Relaxed crystal structures

AgGaTe2 (P-4m2), relaxed in r2SCAN+rVV10:
{"group": "P-4m2", "cell": {"a": 4.306, "c": 6.509}, "sites": [["Ag", "1a", 0, 0, 0], ["Ga", "1c", 0.5, 0.5, 0.5], ["Te", "2g", 0, 0.5, 0.262]]}
